Relaxed structures: P63/mmc TaS2(0001) on Pnma Ca2Ge(100)

9 cells of TaS2(0001) on 2 of Ca2Ge(100), with [2-1-10] along [010]; the film is strained by +4.3% and −3.2% in the plane and −0.4% along its normal. The learned potential PET-MAD placed the film on the substrate, for up to three pairs of terminations. DFT then relaxed up to 6 Å on each side of the interface, with the rest of the substrate held and the rest of the film rigid, and the same atoms of each slab alone.

The interface (48 Ca, 24 Ge, 36 S and 18 Ta atoms), relaxed in r2SCAN+rVV10:
126
Lattice="-9.6456 0 0 -4.8228 -8.9986 0 0 0 46.08" pbc="T T F"
Ca -8.441 -1.685 6.559
Ca -3.619 -1.685 6.559
Ca -8.445 -5.35 7.033
Ca -3.622 -5.35 7.033
Ge -10.854 -3.438 7.654
Ge -6.031 -3.438 7.654
Ge -13.263 -8.035 8.126
Ge -8.44 -8.035 8.126
Ca -6.028 -0.519 8.753
Ca -1.205 -0.519 8.753
Ca -10.848 -6.098 9.639
Ca -6.025 -6.098 9.639
Ca -8.438 -2.876 10.005
Ca -3.615 -2.876 10.005
Ca -13.263 -8.309 11.093
Ca -8.441 -8.309 11.093
Ge -6.029 -0.927 11.746
Ge -1.206 -0.927 11.746
Ge -8.44 -5.427 11.8
Ge -3.617 -5.427 11.8
Ca -10.851 -3.813 12.502
Ca -6.028 -3.813 12.502
Ca -10.851 -7.394 13.536
Ca -6.029 -7.394 13.536
Ca -8.44 -1.605 13.817
Ca -3.617 -1.605 13.817
Ca -8.44 -5.186 14.852
Ca -3.617 -5.186 14.852
Ge -13.263 -8.071 15.607
Ge -8.44 -8.071 15.607
Ge -10.851 -3.572 15.554
Ge -6.029 -3.572 15.554
Ca -6.029 -0.687 16.31
Ca -1.206 -0.687 16.31
Ca -10.851 -6.104 17.344
Ca -6.029 -6.104 17.344
Ca -8.44 -2.895 17.625
Ca -3.617 -2.895 17.625
Ca -13.263 -8.312 18.66
Ca -8.44 -8.312 18.66
Ge -8.44 -5.427 19.415
Ge -3.617 -5.427 19.415
Ge -6.029 -0.927 19.362
Ge -1.206 -0.927 19.362
Ca -10.851 -3.813 20.117
Ca -6.028 -3.813 20.117
Ca -10.851 -7.394 21.152
Ca -6.029 -7.394 21.152
Ca -8.44 -1.605 21.433
Ca -3.617 -1.605 21.433
Ca -8.44 -5.186 22.467
Ca -3.617 -5.186 22.467
Ge -8.44 -8.092 22.977
Ge -13.262 -8.004 23.224
Ge -10.851 -3.572 23.17
Ge -6.029 -3.572 23.17
Ca -6.054 -0.686 23.824
Ca -1.18 -0.684 23.83
Ca -11.001 -6.123 25.075
Ca -5.882 -6.118 25.076
Ca -8.444 -2.904 25.265
Ca -3.613 -2.877 25.51
Ca -8.441 -8.4 25.876
Ge -8.444 -5.522 26.715
Ge -5.947 -0.98 26.723
Ge -1.292 -0.98 26.727
Ge -3.623 -5.772 27.734
Ca -8.442 -0.183 28.172
Ca -10.52 -3.594 28.271
Ca -6.359 -3.593 28.274
Ca -6.557 -7.251 28.491
Ca -10.325 -7.247 28.495
S -8.439 -8.366 30.338
S -3.615 -5.385 30.304
S -8.438 -2.388 30.291
S -11.695 -8.412 30.423
S -5.183 -8.412 30.421
S -10.048 -5.343 30.407
S -6.828 -5.346 30.404
S -5.198 -2.345 30.391
S -2.033 -2.342 30.389
Ta -11.65 -6.41 31.944
Ta -5.223 -6.415 31.944
Ta -10.052 -3.365 31.948
Ta -6.821 -3.368 31.948
Ta -3.612 -3.375 31.939
Ta -8.435 -6.408 31.959
Ta -8.439 -0.435 31.986
Ta -5.217 -0.398 31.959
Ta -2.016 -0.396 31.957
S -3.622 -5.363 33.428
S -11.658 -8.37 33.491
S -8.443 -8.361 33.484
S -5.226 -8.37 33.492
S -10.057 -5.354 33.469
S -6.831 -5.355 33.47
S -8.441 -2.387 33.484
S -5.221 -2.363 33.485
S -2.019 -2.361 33.486
S -13.272 -7.277 36.426
S -10.057 -7.277 36.426
S -6.841 -7.277 36.426
S -11.664 -4.277 36.426
S -8.449 -4.277 36.426
S -5.234 -4.277 36.426
S -10.057 -1.278 36.426
S -6.841 -1.278 36.426
S -3.626 -1.278 36.426
Ta -11.665 -6.252 37.965
Ta -8.45 -6.252 37.965
Ta -5.234 -6.252 37.965
Ta -10.057 -3.252 37.965
Ta -6.842 -3.252 37.965
Ta -3.627 -3.252 37.965
Ta -8.45 -0.253 37.965
Ta -5.235 -0.253 37.965
Ta -2.019 -0.253 37.965
S -13.272 -7.279 39.519
S -10.057 -7.279 39.519
S -6.841 -7.279 39.519
S -11.664 -4.279 39.519
S -8.449 -4.279 39.519
S -5.234 -4.279 39.519
S -10.057 -1.28 39.519
S -6.841 -1.28 39.519
S -3.626 -1.28 39.519

The strained slab of P63/mmc TaS2(0001) alone (36 S and 18 Ta atoms), relaxed in r2SCAN+rVV10:
54
Lattice="-9.6456 0 0 -4.8228 -8.9986 0 0 0 22.4" pbc="T T F"
S -11.664 -8.37 6.612
S -8.448 -8.37 6.612
S -5.234 -8.37 6.612
S -10.057 -5.37 6.612
S -6.841 -5.37 6.612
S -3.626 -5.37 6.612
S -8.448 -2.371 6.611
S -5.234 -2.371 6.612
S -2.018 -2.371 6.612
Ta -11.674 -6.402 8.164
Ta -8.459 -6.401 8.164
Ta -5.243 -6.402 8.164
Ta -10.065 -3.402 8.164
Ta -6.851 -3.402 8.164
Ta -3.636 -3.403 8.164
Ta -8.459 -0.403 8.164
Ta -5.244 -0.403 8.164
Ta -2.027 -0.403 8.164
S -11.666 -8.368 9.707
S -8.451 -8.368 9.707
S -5.236 -8.368 9.707
S -10.059 -5.369 9.707
S -6.843 -5.369 9.707
S -3.628 -5.369 9.707
S -8.451 -2.369 9.708
S -5.236 -2.369 9.708
S -2.021 -2.37 9.707
S -13.293 -7.256 12.668
S -10.078 -7.256 12.668
S -6.863 -7.256 12.668
S -11.686 -4.257 12.668
S -8.47 -4.257 12.668
S -5.255 -4.257 12.668
S -10.078 -1.257 12.668
S -6.863 -1.257 12.668
S -3.648 -1.257 12.668
Ta -11.686 -6.231 14.207
Ta -8.471 -6.231 14.207
Ta -5.256 -6.231 14.207
Ta -10.079 -3.232 14.207
Ta -6.864 -3.232 14.207
Ta -3.648 -3.232 14.207
Ta -8.471 -0.232 14.207
Ta -5.256 -0.232 14.207
Ta -2.041 -0.232 14.207
S -13.293 -7.258 15.761
S -10.078 -7.258 15.761
S -6.863 -7.258 15.761
S -11.686 -4.258 15.761
S -8.47 -4.258 15.761
S -5.255 -4.258 15.761
S -10.078 -1.259 15.761
S -6.863 -1.259 15.761
S -3.648 -1.259 15.761
